Relaxed structures: C2/c SrAl4O7(001) on F-43m BN(110)

1 cell of SrAl4O7(001) on 6 of BN(110), with [110] along [1-1-4]; the film is strained by −1.9% and −3.9% in the plane and +1.9% along its normal. The learned potential PET-MAD placed the film on the substrate, for up to three pairs of terminations. DFT then relaxed up to 6 Å on each side of the interface, with the rest of the substrate held and the rest of the film rigid, and the same atoms of each slab alone.

The interface (28 Al, 66 B, 66 N, 49 O and 7 Sr atoms), relaxed in r2SCAN+rVV10:
216
Lattice="2.5531 7.2211 0 -7.6592 0 0 0 0 44.8" pbc="T T F"
N -6.383 2.765 6.563
N -3.83 2.765 6.563
N -1.277 2.765 6.563
N -3.83 6.375 6.563
N -1.277 6.375 6.563
N 1.276 6.375 6.563
B -5.107 3.421 6.782
B -2.554 3.421 6.782
B -0.001 3.421 6.782
B -5.107 7.031 6.782
B -2.554 7.031 6.782
B 0 7.031 6.782
N -5.106 0.923 7.803
N -2.553 0.923 7.803
N 0 0.923 7.803
B -6.383 1.801 7.785
B -3.83 1.801 7.785
B -1.277 1.801 7.785
N -5.106 4.534 7.803
N -2.553 4.534 7.803
N 0 4.534 7.803
B -3.83 5.412 7.785
B -1.277 5.412 7.785
B 1.276 5.412 7.785
N -6.383 2.706 9.11
N -3.83 2.706 9.11
N -1.277 2.706 9.11
B -5.106 3.607 9.127
B -2.553 3.607 9.127
B 0 3.607 9.127
N -3.83 6.317 9.11
N -1.277 6.317 9.11
N 1.276 6.317 9.11
B -5.106 7.217 9.127
B -2.553 7.217 9.127
B 0 7.217 9.127
N -5.106 0.903 10.379
N -2.553 0.903 10.379
N 0 0.903 10.379
B -6.383 1.805 10.379
B -3.83 1.805 10.379
B -1.277 1.805 10.379
N -5.106 4.513 10.379
N -2.553 4.513 10.379
N 0 4.513 10.379
B -3.83 5.416 10.379
B -1.277 5.416 10.379
B 1.276 5.416 10.379
B -5.106 0 11.655
B -2.553 0 11.655
B 0 0 11.655
N -6.383 2.708 11.655
N -3.83 2.708 11.655
N -1.277 2.708 11.655
B -5.106 3.611 11.655
B -2.553 3.611 11.655
B 0 3.611 11.655
N -3.83 6.319 11.655
N -1.276 6.319 11.655
N 1.277 6.319 11.655
N -5.106 0.903 12.932
N -2.553 0.903 12.932
N 0 0.903 12.932
B -6.383 1.805 12.932
B -3.83 1.805 12.932
B -1.277 1.805 12.932
N -5.106 4.513 12.932
N -2.553 4.513 12.932
N 0 4.513 12.932
B -3.83 5.416 12.932
B -1.277 5.416 12.932
B 1.276 5.416 12.932
B -5.106 0 14.208
B -2.553 0 14.208
B 0 0 14.208
N -6.383 2.708 14.208
N -3.83 2.708 14.208
N -1.277 2.708 14.208
B -5.106 3.611 14.208
B -2.553 3.611 14.208
B 0 3.611 14.208
N -3.83 6.319 14.208
N -1.276 6.319 14.208
N 1.277 6.319 14.208
N -5.106 0.903 15.485
N -2.553 0.903 15.485
N 0 0.903 15.485
B -6.383 1.805 15.485
B -3.83 1.805 15.485
B -1.277 1.805 15.485
N -5.106 4.513 15.485
N -2.553 4.513 15.485
N 0 4.513 15.485
B -3.83 5.416 15.485
B -1.277 5.416 15.485
B 1.276 5.416 15.485
B -0.006 3.593 16.722
N 1.276 6.32 16.738
B -2.558 7.208 16.72
B -2.541 0.015 16.769
N -6.385 2.701 16.774
N -3.825 2.702 16.755
N -1.271 2.697 16.766
B -5.096 3.603 16.768
B -2.55 3.598 16.773
N -3.83 6.317 16.75
N -1.278 6.325 16.756
B 2.545 7.219 16.776
N -5.101 4.519 18.04
N -2.541 4.5 18.047
N -0.018 4.52 18.011
B -3.814 5.364 18.013
B -1.289 5.391 18.015
B 1.286 5.426 18.042
N -5.116 0.931 18.071
N -2.544 0.925 18.058
N 0.004 0.907 18.11
B -6.409 1.786 18.078
B -3.803 1.836 18.088
B -1.277 1.782 18.081
B -0.046 3.436 18.997
B -2.562 7.022 19
N -3.785 6.286 19.243
N 1.263 6.275 19.226
N -3.844 2.744 19.288
B -5.078 3.589 19.293
N -1.285 6.361 19.269
B -5.119 7.037 19.349
B 0.071 7.182 19.327
N -6.421 2.813 19.365
N -1.25 2.76 19.411
B -2.584 3.583 19.409
O -2.505 0.64 20.604
O -2.623 4.419 20.705
O -7.483 0.123 20.831
O -5.149 4.241 20.757
Al -1.369 5.657 20.976
Al 0.884 3.701 21.139
Al -4.088 5.665 21.114
Al -1.036 1.234 21.395
Sr -4.239 1.874 21.568
O -0.017 5.006 21.742
O 0.273 2.359 22.079
O -2.25 6.73 22.066
O -1.718 0.918 23.017
O -4.321 5.666 23.028
O -3.39 3.024 23.537
Al -3.056 6.738 23.64
Al 0.654 2.414 23.799
O -6.105 3.881 23.846
Sr 0.221 5.965 23.925
Al -4.451 4.24 24.061
O -6.053 1.059 24.261
Al -2.246 1.987 24.257
O -0.751 2.734 24.827
O -2.134 6.038 24.97
O -2.827 1.11 25.637
O -4.146 4.459 25.83
O 1.225 6.088 26.198
Al -2.661 5.212 26.431
Al -0.467 2.931 26.557
Sr -5.029 1.192 26.666
O -6.434 3.179 26.665
Al -5.636 4.692 26.775
Al -1.949 0.3 26.901
O -1.517 4.149 27.134
O -0.743 1.448 27.502
O -3.127 6.27 27.754
O -2.976 0.077 28.289
O -5.36 4.899 28.541
O -4.586 2.198 28.909
Al -4.155 6.048 29.142
Al -0.467 1.655 29.268
O 0.331 3.169 29.376
Sr -1.075 5.155 29.377
Al -5.636 3.416 29.485
Al -3.442 1.135 29.612
O -7.329 0.259 29.845
O -1.957 1.89 30.212
O -3.312 5.256 30.465
O -3.994 0.24 31
O -5.349 3.608 31.251
O 0.022 5.237 31.62
Al -3.865 4.362 31.853
Al -1.671 2.08 31.979
Sr -6.232 0.341 32.087
O 0.022 2.328 32.086
Al 0.82 3.841 32.197
Al -0.599 6.67 32.322
O -2.72 3.299 32.555
O -1.946 0.598 32.923
O -4.33 5.419 33.176
O -1.527 6.452 33.801
O 1.119 4.047 33.955
O -5.672 1.36 34.169
Al -5.351 5.208 34.577
Al -1.683 0.817 34.672
O -0.824 2.292 34.774
Al 0.879 2.498 34.805
Sr -2.291 4.268 34.815
Al -4.576 0.386 35.059
O 1.636 6.634 35.288
O -3.084 1.181 35.706
O -4.505 4.495 35.935
O -6.348 2.495 36.497
O -2.582 6.689 36.466
O -1.015 4.433 36.956
Al -5.019 3.43 37.245
Al -1.227 6.064 37.313
Al -2.585 1.519 37.55
Al 0.089 3.246 37.604
Sr -5.303 6.576 37.598
O -0.892 1.823 37.915
O -3.712 2.683 38.014
O -0.108 7.056 38.088
O 1.44 4.245 38.264

The strained slab of C2/c SrAl4O7(001) alone (28 Al, 49 O and 7 Sr atoms), relaxed in r2SCAN+rVV10:
84
Lattice="2.5531 7.2211 0 -7.6592 0 0 0 0 32" pbc="T T F"
O -2.366 5.773 7.109
O -2.481 0.693 7.307
O -4.742 7.173 7.476
O -4.982 4.229 7.564
Sr -4.397 1.967 7.85
Al -3.966 5.686 7.778
Al -0.949 6.467 7.787
Al -0.875 0.947 8.039
O 0.305 2.471 8.412
Al 1.161 4.037 8.384
O 0.178 5.372 8.409
O -4.168 0.006 9.287
O -3.97 5.632 9.694
O -1.173 0.99 9.816
O -3.423 2.894 10.02
Al 0.403 2.225 10.25
O -6.096 3.8 10.178
Al -2.912 6.876 10.382
Al -4.4 4.178 10.613
Sr 0.113 6.003 10.71
Al -2.227 1.981 10.829
O -6.2 1.089 10.989
O -0.802 2.919 11.41
O -2.1 6.159 11.762
O -2.784 1.104 12.218
O -4.16 4.439 12.449
O 1.211 6.068 12.818
Al -2.676 5.193 13.05
Al -0.482 2.912 13.176
Sr -5.043 1.172 13.285
O -6.448 3.159 13.284
Al -5.65 4.672 13.394
Al -1.963 0.28 13.52
O -1.531 4.13 13.753
O -0.757 1.429 14.121
O -3.141 6.25 14.373
O -2.99 0.058 14.908
O -5.374 4.879 15.16
O -4.6 2.179 15.528
Al -4.169 6.028 15.761
Al -0.482 1.636 15.887
O 0.316 3.149 15.995
Sr -1.09 5.135 15.996
Al -5.65 3.396 16.105
Al -3.456 1.115 16.231
O -7.344 0.239 16.464
O -1.972 1.87 16.831
O -3.327 5.237 17.084
O -4.009 0.221 17.619
O -5.364 3.588 17.87
O 0.008 5.217 18.239
Al -3.879 4.342 18.472
Al -1.685 2.061 18.598
Sr -6.247 0.321 18.707
O 0.008 2.308 18.705
Al 0.806 3.822 18.816
Al -0.613 6.65 18.941
O -2.735 3.279 19.174
O -1.961 0.578 19.542
O -4.344 5.399 19.795
O -1.541 6.432 20.42
O 1.104 4.028 20.574
O -5.686 1.341 20.788
Al -5.366 5.188 21.196
Al -1.698 0.797 21.291
O -0.839 2.272 21.393
Al 0.865 2.478 21.424
Sr -2.306 4.248 21.434
Al -4.59 0.367 21.678
O 1.622 6.614 21.907
O -3.099 1.161 22.325
O -4.519 4.475 22.554
O -6.363 2.475 23.116
O -2.596 6.669 23.085
O -1.029 4.414 23.576
Al -5.033 3.411 23.864
Al -1.241 6.044 23.932
Al -2.599 1.499 24.169
Al 0.075 3.227 24.223
Sr -5.317 6.556 24.217
O -0.907 1.804 24.535
O -3.727 2.664 24.633
O -0.122 7.036 24.707
O 1.425 4.225 24.883
